Relaxed structures from a DFT study of C on Si's site at the perfect 60° dislocation in Si (Fd-3m)

They can include metastable forms and reference structures, such as a clean host or a free molecule. Learned potentials proposed many of the starting structures, and made any amorphous part.

The defect in the dipole's cell (CSi575, charge +2), relaxed in r2SCAN:
576
Lattice="18.2425 -18.9558 -1.0481 21.6862 18.9558 0.6063 0 0 15.3992" pbc="T T T"
Si 23.902 -0.39 -0.199
Si 26.059 0.463 -0.239
Si 17.632 -2.758 -0.069
Si 19.809 -16.203 0.007
Si 22.097 -15.401 0.019
Si 20.057 -6.717 0.044
Si 22.272 -5.917 0.043
Si 15.478 -3.594 -0.002
Si 22.122 -3.55 -0.041
Si 24.337 -2.729 -0.02
Si 15.444 -15.439 0.055
Si 15.621 -13.086 0.13
Si 22.27 -13.032 0.068
Si 17.831 -12.253 0.083
Si 24.545 -12.267 0.108
Si 17.889 -9.891 0.102
Si 24.596 -9.87 0.104
Si 20.103 -9.083 0.077
Si 13.5 -6.831 0.141
Si 26.849 -6.642 0.115
Si 15.645 -5.948 0.079
Si 29.103 -3.314 0.129
Si 11.299 -3.171 0.138
Si 13.539 -9.15 0.17
Si 26.851 -9.07 0.162
Si 29.099 -5.763 0.181
Si 11.34 -9.884 0.34
Si 10.892 -0.922 0.327
Si 31.497 -2.619 0.359
Si 31.962 -0.253 0.376
Si 9.131 -6.14 0.477
Si 38.772 -0.425 0.51
Si 34.338 0.411 0.49
Si 6.915 -6.785 0.603
Si 9.146 -3.855 0.59
Si 34.903 2.723 0.717
Si 4.993 -2.744 0.756
Si 30.812 3.842 0.886
Si 33.021 6.765 0.876
Si 5.429 -0.408 0.968
Si 7.705 0.314 1.037
Si 1.127 0.409 0.971
Si 30.807 6.126 1.008
Si 8.396 2.623 1.131
Si 28.601 9.865 1.135
Si 28.671 3.127 1.285
Si 10.842 3.293 1.339
Si 10.841 5.746 1.294
Si 26.458 6.779 1.309
Si 13.088 9.06 1.313
Si 26.411 9.107 1.294
Si 24.305 13.063 1.345
Si 17.679 5.912 1.431
Si 24.301 5.934 1.393
Si 13.095 6.634 1.358
Si 19.892 6.707 1.43
Si 19.838 9.072 1.399
Si 15.343 9.862 1.373
Si 22.05 9.875 1.373
Si 22.098 12.236 1.394
Si 15.389 12.258 1.37
Si 17.662 13.02 1.411
Si 24.461 15.417 1.421
Si 15.627 2.727 1.493
Si 22.317 2.743 1.539
Si 17.838 3.546 1.513
Si 24.466 3.585 1.473
Si 17.823 15.39 1.46
Si 20.109 16.186 1.473
Si 29.069 0.916 1.622
Si 13.98 -0.452 1.669
Si 20.565 -0.41 1.713
Si 27.189 -0.354 1.738
Si 16.122 0.391 1.658
Si 22.753 0.404 1.712
Si 18.735 -15.404 1.937
Si 18.763 -3.563 1.872
Si 25.547 -3.509 1.941
Si 14.379 -2.802 1.916
Si 20.953 -2.758 1.861
Si 16.493 -16.242 1.959
Si 18.92 -13.042 1.998
Si 21.161 -12.239 1.992
Si 21.218 -9.87 2.002
Si 16.799 -9.095 2.032
Si 23.458 -9.081 2.019
Si 16.743 -6.74 2.005
Si 23.423 -6.701 1.981
Si 18.93 -5.924 1.96
Si 25.659 -5.891 2.02
Si 12.363 -3.902 2.044
Si 27.799 -2.653 2.001
Si 14.575 -12.258 2.065
Si 14.614 -9.921 2.093
Si 27.974 -9.918 2.107
Si 30.231 -6.621 2.132
Si 12.438 -6.184 2.117
Si 32.516 -5.875 2.239
Si 10.239 -9.161 2.302
Si 32.633 -3.485 2.274
Si 34.973 -2.76 2.341
Si 10.232 -6.861 2.365
Si 35.421 -0.42 2.397
Si 37.714 0.38 2.433
Si 31.221 0.714 2.43
Si 5.868 -5.963 2.549
Si 8.129 -2.946 2.547
Si 5.942 -3.636 2.652
Si 33.959 3.621 2.672
Si 10.847 -0.889 2.773
Si 31.755 2.966 2.781
Si 34.056 5.949 2.778
Si 2.178 -0.398 2.897
Si 4.466 0.407 2.934
Si 8.567 -0.663 2.958
Si 4.945 2.745 2.992
Si 29.72 6.833 2.978
Si 29.7 9.133 3.036
Si 7.294 3.468 3.057
Si 7.417 5.86 3.09
Si 27.561 6.031 3.23
Si 9.707 6.602 3.194
Si 11.964 9.902 3.219
Si 25.318 9.918 3.212
Si 12.15 2.627 3.32
Si 27.668 3.701 3.338
Si 14.287 5.877 3.304
Si 16.523 6.691 3.343
Si 23.197 6.726 3.316
Si 16.482 9.071 3.307
Si 23.14 9.081 3.292
Si 18.722 9.858 3.323
Si 18.773 12.228 3.333
Si 25.351 12.249 3.254
Si 21.013 13.028 3.328
Si 25.574 2.782 3.402
Si 14.4 3.495 3.382
Si 21.186 3.554 3.444
Si 21.011 5.914 3.361
Si 21.187 15.39 3.388
Si 23.431 16.217 3.371
Si 12.696 0.31 3.498
Si 18.999 2.747 3.459
Si 17.234 -0.419 3.622
Si 19.405 0.4 3.612
Si 23.928 -0.399 3.672
Si 26.1 0.476 3.676
Si 15.49 -3.597 3.843
Si 22.113 -3.554 3.81
Si 17.642 -2.763 3.787
Si 24.332 -2.745 3.835
Si 19.805 -16.2 3.854
Si 15.459 -15.435 3.899
Si 22.09 -15.396 3.866
Si 22.265 -13.029 3.917
Si 17.838 -12.253 3.932
Si 20.103 -9.085 3.926
Si 20.054 -6.718 3.892
Si 15.646 -5.952 3.934
Si 22.268 -5.923 3.893
Si 11.222 -2.99 3.851
Si 15.628 -13.079 3.972
Si 24.541 -12.267 3.956
Si 17.89 -9.89 3.951
Si 24.592 -9.874 3.954
Si 13.547 -9.178 4.05
Si 26.849 -9.078 4.014
Si 13.516 -6.867 4.046
Si 26.841 -6.654 3.97
Si 29.095 -5.772 4.033
Si 29.088 -3.324 3.991
Si 11.34 -9.901 4.197
Si 31.516 -2.664 4.202
Si 9.14 -6.092 4.315
Si 32.13 -0.349 4.293
Si 6.925 -6.755 4.446
Si 9.139 -3.794 4.416
Si 38.769 -0.427 4.351
Si 34.434 0.397 4.351
Si 5.015 -2.745 4.621
Si 34.92 2.73 4.566
Si 33.016 6.748 4.736
Si 1.106 0.414 4.808
Si 30.797 3.8 4.778
Si 5.525 -0.419 4.858
Si 30.8 6.094 4.872
Si 7.871 0.294 4.974
Si 8.428 2.629 4.992
Si 28.603 9.893 4.982
Si 10.846 5.75 5.148
Si 26.433 6.846 5.121
Si 26.4 9.159 5.121
Si 10.856 3.3 5.198
Si 24.302 5.936 5.235
Si 13.099 6.637 5.209
Si 13.089 9.061 5.164
Si 15.345 9.861 5.223
Si 22.051 9.877 5.224
Si 22.099 12.239 5.246
Si 15.391 12.255 5.221
Si 24.312 13.055 5.205
Si 15.616 2.727 5.341
Si 28.719 2.971 5.311
Si 24.468 3.58 5.321
Si 17.676 5.909 5.283
Si 19.891 6.705 5.282
Si 19.838 9.072 5.251
Si 17.664 13.017 5.259
Si 17.829 15.385 5.308
Si 24.475 15.414 5.282
Si 20.109 16.184 5.32
Si 22.314 2.748 5.38
Si 17.835 3.54 5.364
Si 13.851 -0.496 5.492
Si 16.023 0.379 5.493
Si 22.727 0.406 5.547
Si 20.558 -0.413 5.552
Si 18.764 -3.568 5.727
Si 20.95 -2.761 5.714
Si 27.25 -0.332 5.672
Si 16.499 -16.237 5.813
Si 18.74 -15.406 5.792
Si 21.161 -12.242 5.846
Si 23.419 -6.705 5.834
Si 18.935 -5.928 5.813
Si 12.292 -3.732 5.807
Si 25.543 -3.512 5.796
Si 14.382 -2.805 5.755
Si 18.921 -13.043 5.852
Si 14.593 -12.274 5.92
Si 21.217 -9.872 5.854
Si 16.804 -9.094 5.883
Si 23.456 -9.086 5.871
Si 16.75 -6.738 5.857
Si 12.391 -6.057 5.933
Si 25.654 -5.894 5.874
Si 27.791 -2.647 5.862
Si 14.631 -9.947 5.953
Si 27.974 -9.918 5.96
Si 30.231 -6.619 5.987
Si 10.243 -9.14 6.143
Si 32.521 -5.882 6.094
Si 32.644 -3.495 6.136
Si 10.225 -6.839 6.205
Si 34.987 -2.766 6.194
Si 35.476 -0.432 6.272
Si 37.749 0.379 6.295
Si 31.373 0.652 6.253
Si 5.883 -5.955 6.405
Si 8.189 -2.945 6.422
Si 29.094 0.874 6.386
Si 5.984 -3.625 6.516
Si 33.995 3.625 6.531
Si 31.81 2.937 6.638
Si 34.073 5.951 6.631
Si 2.145 -0.393 6.728
Si 4.42 0.418 6.744
Si 4.939 2.749 6.834
Si 29.708 6.855 6.819
Si 8.765 -0.719 6.915
Si 7.29 3.481 6.898
Si 7.414 5.868 6.936
Si 29.702 9.153 6.878
Si 9.706 6.605 7.044
Si 27.577 3.888 7.114
Si 27.504 6.169 7.055
Si 23.145 9.083 7.142
Si 11.964 9.903 7.071
Si 25.333 9.9 7.083
Si 25.367 12.241 7.114
Si 12.153 2.597 7.179
Si 14.397 3.485 7.236
Si 14.284 5.871 7.157
Si 21.019 5.913 7.212
Si 16.52 6.687 7.194
Si 23.206 6.728 7.164
Si 16.48 9.069 7.158
Si 18.719 9.857 7.174
Si 18.769 12.228 7.185
Si 21.008 13.027 7.178
Si 21.178 15.389 7.238
Si 23.416 16.22 7.213
Si 19.005 2.747 7.309
Si 25.566 2.784 7.254
Si 21.194 3.552 7.297
Si 17.231 -0.414 7.444
Si 12.758 0.285 7.421
Si 23.829 -0.404 7.515
Si 19.413 0.4 7.453
Si 25.969 0.435 7.504
Si 17.634 -2.757 7.633
Si 19.81 -16.204 7.712
Si 22.097 -15.403 7.722
Si 20.052 -6.72 7.746
Si 22.265 -5.925 7.746
Si 15.479 -3.593 7.699
Si 22.11 -3.559 7.663
Si 24.321 -2.741 7.685
Si 15.47 -15.436 7.761
Si 15.632 -13.084 7.834
Si 22.269 -13.034 7.77
Si 17.838 -12.252 7.786
Si 24.544 -12.27 7.81
Si 17.89 -9.891 7.804
Si 24.594 -9.874 7.807
Si 20.102 -9.086 7.779
Si 13.502 -6.829 7.841
Si 26.845 -6.649 7.821
Si 15.647 -5.946 7.78
Si 29.097 -3.308 7.844
Si 11.299 -3.169 7.838
Si 13.542 -9.148 7.87
Si 26.851 -9.074 7.866
Si 29.098 -5.76 7.887
Si 11.342 -9.88 8.041
Si 10.892 -0.92 8.025
Si 31.536 -2.641 8.053
Si 9.13 -6.137 8.178
Si 38.775 -0.426 8.231
Si 32.22 -0.333 8.172
Si 34.49 0.391 8.225
Si 6.914 -6.779 8.304
Si 9.146 -3.853 8.29
Si 34.939 2.726 8.426
Si 4.99 -2.743 8.456
Si 30.792 3.841 8.59
Si 33.024 6.771 8.575
Si 5.423 -0.407 8.667
Si 7.7 0.314 8.736
Si 1.127 0.408 8.681
Si 30.81 6.125 8.703
Si 29.048 0.91 8.832
Si 8.393 2.623 8.831
Si 28.597 9.872 8.837
Si 28.638 3.155 9.019
Si 10.841 3.292 9.039
Si 10.84 5.746 8.995
Si 26.448 6.803 9.039
Si 13.088 9.06 9.015
Si 26.403 9.124 9.008
Si 24.305 13.063 9.047
Si 17.68 5.913 9.131
Si 24.299 5.936 9.092
Si 13.095 6.634 9.059
Si 19.893 6.708 9.129
Si 19.838 9.073 9.099
Si 15.345 9.859 9.075
Si 22.051 9.876 9.073
Si 22.096 12.238 9.094
Si 15.391 12.253 9.078
Si 17.665 13.018 9.115
Si 24.458 15.417 9.121
Si 15.628 2.727 9.193
Si 22.319 2.745 9.24
Si 17.84 3.546 9.213
Si 24.469 3.586 9.169
Si 17.829 15.387 9.171
Si 20.112 16.185 9.178
Si 13.981 -0.451 9.369
Si 20.56 -0.408 9.428
Si 16.124 0.391 9.36
Si 22.744 0.407 9.441
Si 27.189 -0.288 9.458
Si 18.739 -15.404 9.646
Si 18.763 -3.563 9.576
Si 25.554 -3.492 9.643
Si 14.379 -2.802 9.617
Si 20.953 -2.756 9.568
Si 16.499 -16.242 9.673
Si 18.922 -13.041 9.703
Si 21.162 -12.238 9.695
Si 21.22 -9.868 9.704
Si 16.797 -9.097 9.733
Si 23.459 -9.077 9.721
Si 16.742 -6.741 9.707
Si 23.426 -6.696 9.683
Si 18.929 -5.925 9.663
Si 25.66 -5.878 9.722
Si 12.363 -3.902 9.744
Si 27.794 -2.602 9.704
Si 14.57 -12.263 9.764
Si 14.611 -9.926 9.793
Si 27.974 -9.917 9.811
Si 30.23 -6.617 9.838
Si 12.437 -6.184 9.817
Si 32.518 -5.878 9.947
Si 10.237 -9.161 10.001
Si 32.633 -3.49 9.992
Si 31.145 0.696 9.983
Si 10.232 -6.862 10.065
Si 34.974 -2.763 10.051
Si 8.128 -2.946 10.247
Si 35.441 -0.426 10.174
Si 37.724 0.378 10.171
Si 5.866 -5.961 10.251
Si 5.941 -3.635 10.352
Si 33.944 3.609 10.361
Si 10.846 -0.888 10.471
Si 31.743 2.922 10.455
Si 34.05 5.938 10.473
Si 2.176 -0.398 10.606
Si 4.466 0.407 10.638
Si 8.566 -0.663 10.657
Si 4.945 2.744 10.696
Si 29.713 6.833 10.668
Si 29.697 9.133 10.734
Si 7.293 3.469 10.759
Si 7.417 5.86 10.792
Si 27.563 6.017 10.946
Si 9.707 6.602 10.896
Si 11.963 9.905 10.921
Si 25.315 9.925 10.926
Si 12.15 2.627 11.019
Si 14.287 5.877 11.004
Si 16.523 6.69 11.044
Si 23.196 6.724 11.017
Si 16.483 9.071 11.01
Si 23.139 9.08 10.993
Si 18.722 9.857 11.025
Si 18.773 12.227 11.038
Si 25.349 12.254 10.96
Si 21.013 13.027 11.03
Si 25.574 2.794 11.103
Si 14.4 3.495 11.082
Si 21.187 3.554 11.146
Si 27.681 3.686 11.073
Si 21.011 5.914 11.062
Si 21.186 15.389 11.095
Si 23.43 16.217 11.074
Si 12.695 0.31 11.198
Si 19 2.747 11.161
Si 17.232 -0.42 11.328
Si 19.402 0.4 11.323
Si 23.975 -0.371 11.391
Si 26.155 0.507 11.417
Si 15.488 -3.6 11.544
Si 22.128 -3.541 11.513
Si 11.22 -2.99 11.55
Si 17.639 -2.765 11.489
Si 24.347 -2.718 11.539
Si 19.807 -16.199 11.561
Si 15.439 -15.438 11.601
Si 22.092 -15.394 11.57
Si 22.268 -13.027 11.619
Si 17.832 -12.254 11.634
Si 20.104 -9.081 11.627
Si 20.06 -6.713 11.593
Si 15.641 -5.957 11.635
Si 22.276 -5.91 11.594
Si 15.619 -13.083 11.673
Si 24.542 -12.262 11.657
Si 17.89 -9.891 11.652
Si 24.595 -9.868 11.655
Si 13.537 -9.188 11.748
Si 26.85 -9.068 11.716
Si 13.51 -6.876 11.745
Si 26.847 -6.64 11.669
Si 29.092 -5.755 11.733
Si 29.092 -3.304 11.687
Si 11.33 -9.918 11.895
Si 31.49 -2.629 11.889
Si 9.139 -6.093 12.015
Si 31.92 -0.271 11.997
Si 6.925 -6.757 12.146
Si 9.138 -3.795 12.115
Si 38.772 -0.428 12.08
Si 34.307 0.409 12.062
Si 5.016 -2.745 12.323
Si 34.893 2.72 12.262
Si 30.764 3.77 12.442
Si 32.996 6.726 12.429
Si 1.108 0.415 12.523
Si 5.53 -0.42 12.558
Si 30.777 6.066 12.559
Si 7.875 0.294 12.674
Si 8.43 2.629 12.692
Si 28.603 9.89 12.681
Si 10.847 5.75 12.848
Si 26.44 6.836 12.829
Si 26.402 9.15 12.828
Si 10.857 3.3 12.897
Si 24.303 5.936 12.938
Si 13.099 6.636 12.909
Si 13.09 9.061 12.864
Si 15.344 9.862 12.926
Si 22.051 9.875 12.925
Si 22.1 12.237 12.947
Si 15.389 12.257 12.928
Si 24.311 13.059 12.908
Si 15.615 2.726 13.041
Si 28.754 2.767 12.988
Si 24.465 3.581 13.018
Si 17.676 5.907 12.983
Si 19.89 6.704 12.983
Si 19.838 9.07 12.952
Si 17.663 13.017 12.964
Si 17.823 15.385 13.02
Si 24.476 15.416 12.985
Si 20.106 16.183 13.027
Si 22.314 2.749 13.084
Si 17.834 3.539 13.064
Si 13.847 -0.498 13.192
Si 16.018 0.378 13.194
Si 20.573 -0.41 13.257
Si 22.746 0.409 13.251
Si 18.766 -3.568 13.427
Si 20.954 -2.759 13.414
Si 27.557 -0.082 13.388
Si 16.485 -16.235 13.512
Si 18.733 -15.403 13.492
Si 21.165 -12.231 13.545
Si 23.447 -6.667 13.532
Si 18.934 -5.929 13.512
Si 12.289 -3.736 13.506
Si 25.608 -3.417 13.493
Si 14.379 -2.807 13.454
C 29.05 1.001 13.538
Si 18.921 -13.039 13.551
Si 14.568 -12.29 13.617
Si 21.228 -9.857 13.553
Si 16.795 -9.101 13.582
Si 23.471 -9.059 13.57
Si 16.747 -6.743 13.556
Si 12.388 -6.061 13.632
Si 25.69 -5.828 13.57
Si 27.875 -2.496 13.561
Si 14.62 -9.959 13.652
Si 27.975 -9.915 13.658
Si 30.229 -6.617 13.681
Si 10.239 -9.149 13.84
Si 32.512 -5.862 13.793
Si 32.615 -3.466 13.831
Si 10.222 -6.846 13.903
Si 34.962 -2.754 13.893
Si 30.861 0.727 13.892
Si 35.394 -0.411 13.966
Si 37.701 0.385 13.998
Si 5.885 -5.957 14.105
Si 8.19 -2.946 14.121
Si 5.986 -3.628 14.216
Si 33.934 3.589 14.217
Si 31.736 2.895 14.322
Si 34.043 5.922 14.326
Si 2.158 -0.394 14.43
Si 4.428 0.418 14.445
Si 4.944 2.749 14.535
Si 29.709 6.84 14.513
Si 8.767 -0.72 14.615
Si 7.294 3.483 14.598
Si 7.417 5.869 14.636
Si 29.7 9.141 14.575
Si 27.527 6.096 14.735
Si 9.707 6.607 14.743
Si 27.608 3.794 14.761
Si 23.146 9.081 14.843
Si 11.965 9.905 14.768
Si 25.333 9.901 14.781
Si 25.368 12.24 14.815
Si 12.153 2.596 14.878
Si 14.396 3.485 14.935
Si 14.284 5.87 14.856
Si 21.018 5.913 14.912
Si 16.519 6.686 14.894
Si 23.205 6.726 14.865
Si 16.48 9.067 14.858
Si 18.718 9.855 14.874
Si 18.77 12.224 14.886
Si 21.009 13.024 14.878
Si 21.18 15.386 14.939
Si 23.417 16.221 14.914
Si 19.003 2.746 15.009
Si 25.56 2.787 14.959
Si 21.192 3.552 14.996
Si 17.229 -0.416 15.141
Si 12.756 0.284 15.121
Si 19.411 0.399 15.148
